Relaxed crystal structures

Ca10Si3O12(SO4)3F2 (P-6), relaxed in r2SCAN:
{"group": "P-6", "cell": {"a": 9.408, "c": 6.916}, "sites": [["Ca", "2g", 0, 0, 0.2243], ["Ca", "2h", "1/3", "2/3", 0.227], ["Ca", "3j", 0.4224, 0.0857, 0], ["Ca", "3k", 0.4308, 0.3462, 0.5], ["Si", "3j", 0.056, 0.6959, 0], ["S", "3k", 0.0433, 0.3003, 0.5], ["O", "3j", 0.1928, 0.1606, 0], ["O", "3j", 0.197, 0.453, 0], ["O", "3k", 0.074, 0.8677, 0.5], ["O", "3k", 0.1623, 0.4779, 0.5], ["O", "6l", 0.0014, 0.5788, 0.1922], ["O", "6l", 0.3153, 0.0644, 0.3288], ["F", "1e", "2/3", "1/3", 0], ["F", "1f", "2/3", "1/3", 0.5]]}

SrCaSi (Pnma), relaxed in r2SCAN:
{"group": "Pnma", "cell": {"a": 8.098, "b": 4.933, "c": 9.097}, "sites": [["Sr", "4c", 0.0222, 0.25, 0.1794], ["Ca", "4c", 0.1475, 0.25, 0.5744], ["Si", "4c", 0.2681, 0.25, 0.895]]}

CaSiP2 (P41212), relaxed in r2SCAN:
{"group": "P4_12_12", "cell": {"a": 7.185, "c": 26.24}, "sites": [["Ca", "8b", 0.1229, 0.1544, 0.0689], ["Ca", "8b", 0.1286, 0.3444, 0.6858], ["Si", "8b", 0.1148, 0.627, 0.7943], ["Si", "8b", 0.1157, 0.124, 0.8], ["P", "4a", 0.3653, 0.3653, 0], ["P", "4a", 0.8831, 0.8831, 0], ["P", "8b", 0.0668, 0.8688, 0.8482], ["P", "8b", 0.072, 0.3821, 0.8474], ["P", "8b", 0.1132, 0.6324, 0.4917]]}

Ca3Al3SbSi2O14 (P321), relaxed in r2SCAN:
{"group": "P321", "cell": {"a": 8.019, "c": 4.92}, "sites": [["Ca", "3e", 0.4254, 0, 0], ["Al", "3f", 0.7441, 0, 0.5], ["Sb", "1a", 0, 0, 0], ["Si", "2d", "1/3", "2/3", 0.4586], ["O", "2d", "1/3", "2/3", 0.7836], ["O", "6g", 0.0928, 0.227, 0.7608], ["O", "6g", 0.1562, 0.6849, 0.323]]}

Ca3Ga3SbSi2O14 (P321), relaxed in r2SCAN:
{"group": "P321", "cell": {"a": 8.1, "c": 4.993}, "sites": [["Ca", "3e", 0.4265, 0, 0], ["Ga", "3f", 0.7467, 0, 0.5], ["Sb", "1a", 0, 0, 0], ["Si", "2d", "1/3", "2/3", 0.4515], ["O", "2d", "1/3", "2/3", 0.7716], ["O", "6g", 0.0858, 0.2256, 0.7662], ["O", "6g", 0.156, 0.6799, 0.313]]}

Ca2Si2O5(OH)2·H2O (Fdd2), relaxed in r2SCAN:
{"group": "Fdd2", "cell": {"a": 11.066, "b": 19.787, "c": 5.991}, "sites": [["Ca", "16b", 0.0895, 0.1743, 0], ["H", "16b", -0.0021, 0.1826, 0.4824], ["H", "16b", 0.047, 0.0294, 0.075], ["Si", "16b", 0.09, 0.0662, 0.4975], ["O", "8a", 0, 0, 0.4988], ["O", "8a", 0, 0, 0.9733], ["O", "16b", 0.0331, 0.124, 0.653], ["O", "16b", 0.0334, 0.2859, 0.8621], ["O", "16b", 0.1217, 0.0877, 0.2476]]}
